Relaxed point defects in HfPNO3 (P41)

Each is one defect in a periodic cell, named by the atoms that it adds and removes. Nearby atoms may have rearranged, and its site needn't be the most stable one. Unless it was free, the lattice is the bulk crystal's, which may come from another functional.

One interstitial Na atom (Hf20N20NaO60P20, charge +1), loosely relaxed in r2SCAN:
121
Lattice="9.3273 4.6637 0 4.6637 -9.3273 0 0 0 -10.719" pbc="T T T"
O 4.575 -5.195 -10.207
O 9.254 -5.175 -10.201
O 4.635 -0.586 -10.16
O 9.252 -0.535 -10.203
O 9.246 4.129 -10.203
O 2.266 -1.875 -10.143
O 6.93 -1.893 -10.121
O 11.555 -1.861 -10.14
O 6.905 2.82 -10.129
O 6.932 -6.533 -10.045
Na 3.46 1.052 -9.931
Hf 5.602 -8.194 -9.379
P 3.448 -5.915 -9.357
Hf 5.831 -3.605 -9.402
Hf 10.493 -3.588 -9.406
Hf 10.468 1.087 -9.417
P 8.193 -5.894 -9.279
P 3.51 -1.374 -9.307
P 8.185 -1.331 -9.341
Hf 6.062 1.087 -9.3
P 8.152 3.379 -9.333
N 4.148 -7.098 -8.569
O 12.155 -4.756 -8.555
O 2.789 -4.744 -8.571
N 4.221 -2.538 -8.559
N 8.902 -2.488 -8.574
N 8.833 2.167 -8.595
N 8.973 -7.057 -8.522
O 7.503 -4.716 -8.53
O 2.814 -0.191 -8.512
O 7.524 -0.154 -8.52
O 6.534 -7.096 -7.47
O 5.193 -4.764 -7.539
O 9.882 -4.736 -7.513
O 1.856 -2.431 -7.464
O 0.51 -0.074 -7.537
O 5.224 -0.081 -7.514
O 9.863 -0.084 -7.517
O 6.551 -2.424 -7.437
O 11.199 -2.424 -7.438
O 6.585 2.238 -7.412
P 5.956 -5.852 -6.668
Hf 3.581 -3.538 -6.714
Hf 8.254 -3.51 -6.713
Hf 12.874 -3.519 -6.68
P 1.288 -1.178 -6.676
P 10.616 -1.181 -6.653
Hf 3.587 1.139 -6.703
Hf 8.283 1.129 -6.676
P 10.621 -5.841 -6.648
P 5.969 -1.183 -6.646
O 4.763 -6.52 -5.893
O 9.43 -6.515 -5.887
N 7.133 -5.125 -5.916
N 11.791 -5.122 -5.879
O 4.763 -1.853 -5.886
O 9.425 -1.847 -5.876
N 2.466 -0.465 -5.917
N 7.141 -0.465 -5.876
N 11.799 -0.466 -5.899
O 9.426 2.815 -5.894
O 4.724 -8.803 -4.873
O 4.743 -4.134 -4.854
O 4.76 0.526 -4.87
O 7.069 -7.451 -4.821
O 9.412 -4.128 -4.849
O 2.417 -2.801 -4.779
O 7.093 -2.801 -4.768
O 11.743 -2.789 -4.768
O 9.413 0.524 -4.84
O 7.11 1.863 -4.77
Hf 8.177 -5.736 -4.078
Hf 3.528 -1.1 -4.085
P 5.827 -8.035 -4.028
Hf 3.51 -5.744 -4.05
P 5.841 -3.377 -3.985
P 10.499 -3.369 -3.976
Hf 8.175 -1.088 -4.032
P 5.85 1.29 -3.996
P 10.507 1.288 -3.978
Hf 8.175 3.582 -4.045
O 1.847 0.096 -3.274
N 5.132 2.482 -3.267
N 5.094 -6.875 -3.247
O 6.503 -4.573 -3.215
O 11.175 -4.56 -3.202
N 5.13 -2.196 -3.228
N 9.78 -2.193 -3.216
O 6.515 0.109 -3.191
O 11.175 0.099 -3.201
N 9.782 2.468 -3.229
O 7.421 -6.849 -2.273
O 4.124 0.065 -2.296
O 4.132 -4.582 -2.171
O 8.794 -4.575 -2.176
O 13.457 -4.579 -2.17
O 8.787 0.08 -2.153
O 2.793 -2.244 -2.104
O 7.44 -2.243 -2.076
O 12.118 -2.236 -2.091
O 7.447 2.417 -2.083
P 3.328 1.207 -1.555
Hf 5.72 -5.797 -1.41
Hf 10.395 -5.802 -1.406
Hf 1.085 -1.145 -1.409
Hf 5.743 -1.15 -1.372
Hf 10.406 -1.148 -1.37
P 3.371 -3.481 -1.306
P 8.035 -3.493 -1.3
P 12.684 -3.489 -1.31
P 8.042 1.185 -1.292
N 2.152 0.516 -0.731
O 4.509 1.887 -0.741
O 4.537 -7.473 -0.506
N 2.198 -4.205 -0.543
N 6.857 -4.233 -0.549
N 11.516 -4.204 -0.543
O 4.571 -2.811 -0.537
O 9.221 -2.812 -0.525
N 6.869 0.474 -0.494
O 9.235 1.857 -0.525

One interstitial Na atom (Hf20N20NaO60P20, charge -1), loosely relaxed in r2SCAN:
121
Lattice="9.3273 4.6637 0 4.6637 -9.3273 0 0 0 -10.719" pbc="T T T"
O 6.923 2.893 -10.258
O 4.576 -5.222 -10.166
O 9.247 -5.173 -10.213
O 7.027 -2.001 -10.167
O 9.253 -0.605 -10.233
O 5.274 -0.372 -10.24
O 9.237 4.16 -10.186
O 6.961 -6.588 -10.069
O 1.938 -2.02 -10.067
O 11.558 -1.9 -10.135
Na 3.658 0.781 -9.866
P 3.413 -1.602 -9.524
Hf 5.818 -3.618 -9.389
Hf 10.494 -3.627 -9.413
Hf 10.391 0.972 -9.41
Hf 6.235 1.091 -9.398
P 8.133 3.394 -9.377
Hf 5.703 -8.208 -9.303
P 3.447 -5.963 -9.323
P 8.205 -5.946 -9.292
P 8.204 -1.405 -9.348
N 8.7 2.094 -8.669
O 2.735 -4.808 -8.552
O 7.482 -4.753 -8.55
O 12.1 -4.786 -8.569
N 4.117 -2.675 -8.602
N 8.923 -2.533 -8.554
N 4.124 -7.127 -8.519
N 8.998 -7.06 -8.534
O 7.545 -0.246 -8.529
O 2.522 0.184 -8.342
O 5.157 -4.739 -7.494
O 9.858 -4.738 -7.488
O 6.514 -2.44 -7.47
O 5.176 -0.112 -7.53
O 9.83 -0.103 -7.49
O 6.48 -7.011 -7.435
O 1.79 -2.421 -7.448
O 11.17 -2.439 -7.412
O 0.364 -0.119 -7.448
O 6.566 2.235 -7.356
Hf 3.501 1.106 -6.788
Hf 3.53 -3.535 -6.714
Hf 8.239 -3.535 -6.714
Hf 12.854 -3.517 -6.662
P 5.923 -1.189 -6.677
Hf 8.231 1.119 -6.667
P 10.588 -5.853 -6.621
P 5.916 -5.811 -6.621
P 1.241 -1.179 -6.642
P 10.595 -1.196 -6.638
O 9.388 -6.512 -5.867
N 7.106 -5.098 -5.88
N 11.756 -5.116 -5.856
O 4.737 -1.883 -5.904
O 9.4 -1.864 -5.861
N 2.415 -0.494 -5.858
N 7.111 -0.488 -5.898
N 11.773 -0.476 -5.886
O 9.377 2.778 -5.862
O 4.73 -6.5 -5.847
O 4.748 0.504 -4.855
O 4.713 -8.803 -4.841
O 7.051 -7.458 -4.807
O 4.727 -4.141 -4.83
O 9.394 -4.135 -4.837
O 2.423 -2.82 -4.78
O 7.073 -2.796 -4.764
O 11.737 -2.792 -4.764
O 9.412 0.502 -4.841
O 7.093 1.844 -4.788
Hf 8.167 -5.758 -4.074
Hf 3.533 -1.096 -4.058
Hf 8.179 3.565 -4.058
P 5.822 -8.039 -4.001
Hf 3.517 -5.743 -4.047
P 5.824 -3.369 -3.967
P 10.496 -3.385 -3.981
Hf 8.174 -1.11 -4.049
P 5.833 1.278 -4.008
P 10.514 1.273 -3.987
N 5.134 2.473 -3.263
N 5.094 -6.87 -3.233
O 6.503 -4.57 -3.212
O 11.173 -4.567 -3.205
N 5.116 -2.191 -3.214
N 9.787 -2.207 -3.221
O 1.841 0.101 -3.235
O 6.534 0.115 -3.202
O 11.203 0.089 -3.212
N 9.806 2.464 -3.243
O 4.136 0.082 -2.263
O 8.867 0.084 -2.255
O 7.401 -6.875 -2.24
O 8.789 -4.601 -2.18
O 13.465 -4.573 -2.176
O 7.503 2.459 -2.186
O 4.156 -4.567 -2.142
O 2.773 -2.256 -2.066
O 7.47 -2.254 -2.084
O 12.128 -2.229 -2.116
P 3.342 1.209 -1.497
Hf 5.715 -5.816 -1.385
Hf 10.414 -5.805 -1.411
Hf 10.422 -1.186 -1.381
Hf 1.092 -1.125 -1.386
P 8.165 1.239 -1.43
P 3.363 -3.495 -1.285
P 8.028 -3.512 -1.303
P 12.702 -3.478 -1.319
Hf 5.865 -1.005 -1.317
N 2.197 0.484 -0.659
O 4.513 1.919 -0.723
N 6.84 -4.252 -0.562
N 11.515 -4.176 -0.575
N 7.071 0.544 -0.584
O 9.31 1.877 -0.613
O 4.546 -7.463 -0.53
N 2.207 -4.265 -0.543
O 9.237 -2.854 -0.541
O 4.518 -2.773 -0.477

One interstitial Na atom (Hf20N20NaO60P20, atomic moments summing to 0.8 μB), loosely relaxed in r2SCAN:
121
Lattice="9.3273 4.6637 0 4.6637 -9.3273 0 0 0 -10.719" pbc="T T T"
O 4.574 -0.721 -10.275
O 4.59 -5.225 -10.22
O 9.257 -5.178 -10.164
O 2.215 -1.92 -10.162
O 9.267 -0.59 -10.227
O 6.895 2.916 -10.199
O 9.278 4.129 -10.189
O 6.937 -1.95 -10.142
O 11.57 -1.882 -10.139
O 6.99 -6.581 -10.013
Na 3.738 1.054 -9.929
Hf 5.711 -8.201 -9.398
P 3.47 -5.948 -9.358
Hf 5.809 -3.618 -9.417
Hf 10.521 -3.615 -9.407
P 3.483 -1.395 -9.369
P 8.211 -1.422 -9.371
Hf 10.448 1.041 -9.445
P 8.134 3.419 -9.38
P 8.209 -5.9 -9.23
Hf 6.368 1.204 -9.02
N 8.655 2.077 -8.69
N 4.185 -7.125 -8.584
O 2.804 -4.763 -8.593
N 8.929 -2.565 -8.597
N 4.186 -2.54 -8.571
O 2.813 -0.172 -8.599
O 12.159 -4.751 -8.541
O 7.474 -4.717 -8.521
O 7.602 -0.333 -8.47
N 8.982 -7.011 -8.418
O 0.505 -0.09 -7.564
O 5.178 -4.762 -7.543
O 9.872 -4.671 -7.454
O 1.797 -2.428 -7.513
O 5.242 -0.067 -7.514
O 9.898 -0.083 -7.546
O 6.523 -7.1 -7.45
O 6.528 -2.44 -7.429
O 11.229 -2.411 -7.443
O 6.581 2.371 -7.284
P 5.948 -5.843 -6.668
Hf 3.562 -3.524 -6.732
Hf 8.235 -3.495 -6.711
Hf 12.9 -3.505 -6.691
P 1.272 -1.179 -6.689
P 10.625 -1.173 -6.67
Hf 8.228 1.106 -6.717
Hf 3.61 1.178 -6.701
P 10.595 -5.743 -6.552
P 5.96 -1.187 -6.644
N 2.466 -0.469 -5.952
O 4.749 -6.509 -5.898
N 7.114 -5.114 -5.908
O 4.742 -1.844 -5.896
O 9.426 -1.836 -5.902
N 11.797 -0.449 -5.906
O 9.403 2.824 -5.912
O 9.404 -6.451 -5.818
N 11.782 -5.038 -5.809
N 7.115 -0.479 -5.844
O 4.733 -8.797 -4.887
O 4.734 -4.116 -4.865
O 4.758 0.546 -4.868
O 7.067 -7.453 -4.822
O 9.396 -4.103 -4.83
O 2.401 -2.791 -4.791
O 7.084 -2.799 -4.759
O 9.399 0.518 -4.831
O 11.728 -2.748 -4.749
O 7.106 1.871 -4.749
Hf 3.499 -5.727 -4.062
Hf 8.166 -5.725 -4.065
Hf 3.526 -1.089 -4.091
P 5.822 -8.028 -4.031
P 5.825 -3.362 -3.985
P 10.494 -3.353 -3.968
Hf 8.156 -1.074 -4.019
P 5.844 1.306 -3.982
P 10.494 1.287 -3.986
Hf 8.175 3.588 -4.036
N 5.073 -6.87 -3.269
O 1.835 0.104 -3.266
N 5.127 2.503 -3.267
O 6.477 -4.563 -3.212
O 11.171 -4.541 -3.19
N 5.115 -2.18 -3.23
N 9.762 -2.185 -3.209
O 6.496 0.122 -3.169
O 11.169 0.104 -3.207
N 9.788 2.474 -3.232
O 7.363 -6.862 -2.295
O 4.097 0.076 -2.309
O 4.112 -4.597 -2.205
O 8.781 -4.587 -2.183
O 13.46 -4.582 -2.175
O 8.783 0.074 -2.158
O 2.79 -2.255 -2.089
O 7.416 -2.259 -2.065
O 12.124 -2.226 -2.1
O 7.451 2.41 -2.085
P 3.312 1.223 -1.554
Hf 5.698 -5.794 -1.43
Hf 10.406 -5.813 -1.394
Hf 10.397 -1.17 -1.378
Hf 1.096 -1.149 -1.405
P 3.365 -3.507 -1.314
P 8.019 -3.511 -1.302
P 12.694 -3.478 -1.32
Hf 5.737 -1.106 -1.33
P 8.033 1.172 -1.281
O 4.489 1.945 -0.829
N 2.187 0.511 -0.677
N 6.86 -4.277 -0.55
N 2.196 -4.239 -0.552
N 11.524 -4.176 -0.556
O 4.582 -2.892 -0.554
O 4.563 -7.478 -0.532
O 9.215 -2.836 -0.537
O 9.253 1.847 -0.543
N 6.893 0.474 -0.446
